Relaxed structures: Nb3WSeTe7

One point defect at a time was put into Nb3WSeTe7: Te vacancy (site 3 of 7); Te interstitial. The perfect cell has 36 atoms. Its lattice was held, and the atoms relaxed.

Nb3WSeTe7 (Cm), relaxed in r2SCAN+rVV10:
{"group": "Cm", "cell": {"a": 6.259, "b": 3.614, "c": 27.762, "beta": 94.33}, "sites": [["Nb", "2a", 0.0002, 0.5, 0.5005], ["Nb", "2a", 0.249, 0.5, 0.2474], ["Nb", "2a", 0.498, 0.5, 0.9943], ["Se", "2a", 0.1043, 0.5, 0.812], ["Te", "2a", 0.0602, 0, 0.1808], ["Te", "2a", 0.064, 0.5, 0.6918], ["Te", "2a", 0.1046, 0, 0.3143], ["Te", "2a", 0.3091, 0, 0.9275], ["Te", "2a", 0.3114, 0.5, 0.4341], ["Te", "2a", 0.3535, 0, 0.0611], ["Te", "2a", 0.3558, 0.5, 0.5676], ["W", "2a", 0.2523, 0, 0.7564]]}

A neutral Te vacancy (site 3 of 7) in Nb3WSeTe7 (Cm), 36-atom cell, relaxed in r2SCAN+rVV10:
35
Lattice="-5.4208 -3.1297 -0.0013 5.4209 -3.1299 0.0007 1.8119 1.0461 27.6829" pbc="T T T"
Te 0.003 -4.175 1.777
Te -1.811 -1.046 1.777
Te 1.806 -1.04 1.778
Te -1.806 -3.128 5.076
Te 1.808 -3.13 5.077
Te 0.002 0.001 5.077
Nb -3.613 -2.086 6.922
Nb 0.002 -2.086 6.921
Nb 3.615 -2.086 6.922
Te -1.806 -3.129 8.771
Te 1.808 -3.129 8.772
Te 0 0 8.772
Te -3.615 -2.087 12.07
Te 0.008 -2.087 12.071
Te 3.618 -2.08 12.072
Nb 0.003 -4.171 13.915
Nb -1.804 -1.042 13.892
Nb 1.811 -1.041 13.916
Te -3.602 -2.079 15.763
Te -0.006 -2.079 15.764
Te 3.617 -2.096 15.765
Te 0.005 -4.17 18.986
Te 1.812 -1.041 18.987
Se -1.803 -1.041 20.806
W -1.803 -3.559 20.913
W 1.437 -2.912 20.914
W 0.378 0.218 20.914
Se 0.004 -4.171 22.578
Se 1.81 -1.041 22.579
Te -1.802 -3.116 25.758
Te 1.821 -3.133 25.759
Te -0.005 -0.003 25.759
Nb 0.024 -2.095 27.617
Nb 3.618 -2.061 27.618
Nb 1.791 1.034 27.618

A neutral Te vacancy (site 3 of 7) in Nb3WSeTe7 (Cm), 36-atom cell, relaxed in rVV10:
35
Lattice="-5.4974 -3.1739 -0.0009 5.498 -3.1749 0.0005 1.836 1.06 27.7573" pbc="T T T"
Te 0 -4.237 1.783
Te -1.84 -1.062 1.783
Te 1.829 -1.057 1.783
Te -1.834 -3.174 5.065
Te 1.832 -3.176 5.065
Te 0 0 5.065
Nb -3.666 -2.117 6.939
Nb 0 -2.117 6.938
Nb 3.665 -2.116 6.939
Te -1.833 -3.174 8.817
Te 1.832 -3.175 8.817
Te -0.002 -0.001 8.818
Te -3.666 -2.116 12.094
Te 0.01 -2.117 12.095
Te 3.67 -2.108 12.095
Nb -1.828 -1.056 13.94
Nb 0.005 -4.23 13.968
Nb 1.837 -1.056 13.969
Te -3.648 -2.106 15.845
Te -0.008 -2.106 15.846
Te 3.67 -2.129 15.846
Te 0.007 -4.229 19.016
Te 1.839 -1.054 19.017
Se -1.826 -1.054 20.878
W -1.826 -3.612 20.98
W 1.457 -2.95 20.981
W 0.389 0.225 20.981
Se 0.006 -4.229 22.682
Se 1.838 -1.055 22.682
Te -1.832 -3.161 25.78
Te 1.845 -3.181 25.781
Te -0.012 -0.007 25.781
Nb 0.019 -2.127 27.669
Nb 3.665 -2.095 27.669
Nb 1.814 1.047 27.669

A neutral Te interstitial in Nb3WSeTe7 (Cm), 36-atom cell, relaxed in r2SCAN+rVV10:
37
Lattice="-5.4208 -3.1297 -0.0013 5.4209 -3.1299 0.0007 1.8119 1.0461 27.6829" pbc="T T T"
Nb -4.97 -2.87 0.019
Nb -1.356 -2.87 0.021
Nb 2.258 -2.869 0.022
Te -3.163 -3.912 1.843
Te 0.451 -3.913 1.844
Te -1.355 -0.782 1.844
Te -4.951 -2.859 4.845
Te -1.338 -2.858 4.846
Te 2.276 -2.86 4.847
Nb -1.337 -4.945 6.669
Nb -3.146 -1.816 6.671
Nb 0.47 -1.815 6.67
Te -1.335 -2.859 8.5
Te 2.278 -2.856 8.501
Te 0.468 0.27 8.502
Te -3.131 -1.808 11.465
Te 0.488 -1.805 11.534
Te 4.102 -1.805 11.534
Nb 0.536 -3.93 13.329
Nb -1.361 -0.786 13.326
Nb 2.286 -0.701 13.33
Te 0.533 -1.793 15.114
Te 4.135 -1.771 15.115
Te -3.106 -1.793 15.209
Te -0.408 -0.236 17.301
Te -3.169 -1.83 19.656
Te 0.463 -1.857 19.751
Te 4.044 -1.801 19.752
W 0.488 -3.96 21.492
W -1.402 -0.809 21.468
W 2.235 -0.727 21.492
Se -3.167 -1.828 23.05
Se 0.436 -1.838 22.994
Se 4.048 -1.834 22.995
Te -1.349 -2.868 25.873
Te 2.263 -2.865 25.874
Te 0.453 0.262 25.874

A neutral Te interstitial in Nb3WSeTe7 (Cm), 36-atom cell, relaxed in rVV10:
37
Lattice="-5.4974 -3.1739 -0.0009 5.498 -3.1749 0.0005 1.836 1.06 27.7573" pbc="T T T"
Nb -5.039 -2.909 0.014
Nb -1.373 -2.91 0.017
Nb 2.291 -2.909 0.017
Te -3.206 -3.967 1.861
Te 0.459 -3.968 1.861
Te -1.373 -0.793 1.861
Te -5.022 -2.9 4.84
Te -1.359 -2.9 4.842
Te 2.307 -2.902 4.842
Nb -1.357 -5.016 6.685
Nb -3.191 -1.842 6.688
Nb 0.476 -1.842 6.686
Te -1.353 -2.901 8.54
Te 2.309 -2.896 8.54
Te 0.472 0.273 8.542
Te -3.167 -1.829 11.472
Te 0.492 -1.83 11.552
Te 4.159 -1.834 11.553
Nb 0.555 -3.993 13.361
Nb -1.383 -0.798 13.374
Nb 2.317 -0.698 13.362
Te 0.562 -1.834 15.17
Te 4.191 -1.771 15.171
Te -3.15 -1.819 15.292
Te -0.43 -0.249 17.367
Te -3.218 -1.858 19.669
Te 0.472 -1.896 19.789
Te 4.092 -1.818 19.789
W -1.432 -0.827 21.524
W 0.5 -4.028 21.553
W 2.259 -0.728 21.554
Se -3.213 -1.855 23.14
Se 0.437 -1.867 23.075
Se 4.1 -1.862 23.076
Te -1.368 -2.909 25.922
Te 2.295 -2.905 25.923
Te 0.458 0.265 25.922
